Relaxed crystal structures

ZnMn2GeN4 (I-42m), relaxed in r2SCAN:
{"group": "I-42m", "cell": {"a": 4.492, "c": 9.206}, "sites": [["Ge", "2a", 0, 0, 0], ["Zn", "2b", 0, 0, 0.5], ["Mn", "4d", 0, 0.5, 0.25], ["N", "8i", 0.2349, 0.2349, 0.1222]]}

Mn3PN4 (I-42m), relaxed in r2SCAN:
{"group": "I-42m", "cell": {"a": 4.425, "c": 8.88}, "sites": [["P", "2a", 0, 0, 0], ["Mn", "2b", 0, 0, 0.5], ["Mn", "4d", 0, 0.5, 0.25], ["N", "8i", 0.2163, 0.2163, 0.1059]]}

CaMn2PN4 (I-42m), relaxed in r2SCAN:
{"group": "I-42m", "cell": {"a": 5.208, "c": 6.58}, "sites": [["P", "2a", 0, 0, 0], ["Ca", "2b", 0, 0, 0.5], ["Mn", "4d", 0, 0.5, 0.25], ["N", "8i", 0.1851, 0.1851, 0.1431]]}

NaMn2PN4 (I-42m), relaxed in r2SCAN:
{"group": "I-42m", "cell": {"a": 5.069, "c": 6.55}, "sites": [["P", "2a", 0, 0, 0], ["Na", "2b", 0, 0, 0.5], ["Mn", "4d", 0, 0.5, 0.25], ["N", "8i", 0.1889, 0.1889, 0.144]]}

ZnMn2PN4 (I-42m), relaxed in r2SCAN:
{"group": "I-42m", "cell": {"a": 4.412, "c": 8.96}, "sites": [["P", "2a", 0, 0, 0], ["Zn", "2b", 0, 0, 0.5], ["Mn", "4d", 0, 0.5, 0.25], ["N", "8i", 0.2137, 0.2137, 0.1097]]}

NiMn2PN4 (Cm), relaxed in r2SCAN:
{"group": "Cm", "cell": {"a": 6.294, "b": 6.088, "c": 5.238, "beta": 123.63}, "sites": [["Ni", "2a", 0, 0, 0], ["Mn", "4b", 0.0087, 0.2351, 0.5636], ["P", "2a", 0.5312, 0, 0.0688], ["N", "2a", 0.2149, 0, 0.8476], ["N", "2a", 0.6264, 0, 0.8302], ["N", "4b", 0.129, 0.2758, 0.2789]]}

CuMn2PN4 (I-42m), relaxed in r2SCAN:
{"group": "I-42m", "cell": {"a": 4.458, "c": 8.664}, "sites": [["P", "2a", 0, 0, 0], ["Cu", "2b", 0, 0, 0.5], ["Mn", "4d", 0, 0.5, 0.25], ["N", "8i", 0.2126, 0.2126, 0.1112]]}

Mn3GeN4 (I-42m), relaxed in r2SCAN:
{"group": "I-42m", "cell": {"a": 4.513, "c": 8.99}, "sites": [["Ge", "2a", 0, 0, 0], ["Mn", "2b", 0, 0, 0.5], ["Mn", "4d", 0, 0.5, 0.25], ["N", "8i", 0.2333, 0.2333, 0.1235]]}

CaFe2PN4 (I-42m), relaxed in r2SCAN:
{"group": "I-42m", "cell": {"a": 5.196, "c": 6.464}, "sites": [["P", "2a", 0, 0, 0], ["Ca", "2b", 0, 0, 0.5], ["Fe", "4d", 0, 0.5, 0.25], ["N", "8i", 0.1843, 0.1843, 0.147]]}

Mn3ThN4 (I-42m), relaxed in r2SCAN:
{"group": "I-42m", "cell": {"a": 5.338, "c": 6.681}, "sites": [["Mn", "2a", 0, 0, 0], ["Th", "2b", 0, 0, 0.5], ["Mn", "4d", 0, 0.5, 0.25], ["N", "8i", 0.2061, 0.2061, 0.1882]]}

CaFe3N4 (I-42m), relaxed in r2SCAN:
{"group": "I-42m", "cell": {"a": 4.794, "c": 8.241}, "sites": [["Fe", "2a", 0, 0, 0], ["Ca", "2b", 0, 0, 0.5], ["Fe", "4d", 0, 0.5, 0.25], ["N", "8i", 0.2075, 0.2075, 0.1489]]}

LaFe3N4 (I-42m), relaxed in r2SCAN:
{"group": "I-42m", "cell": {"a": 5.062, "c": 7.755}, "sites": [["Fe", "2a", 0, 0, 0], ["La", "2b", 0, 0, 0.5], ["Fe", "4d", 0, 0.5, 0.25], ["N", "8i", 0.2047, 0.2047, 0.1599]]}

Fe3ThN4 (I-42m), relaxed in r2SCAN:
{"group": "I-42m", "cell": {"a": 5.228, "c": 6.765}, "sites": [["Fe", "2a", 0, 0, 0], ["Th", "2b", 0, 0, 0.5], ["Fe", "4d", 0, 0.5, 0.25], ["N", "8i", 0.2032, 0.2032, 0.1877]]}
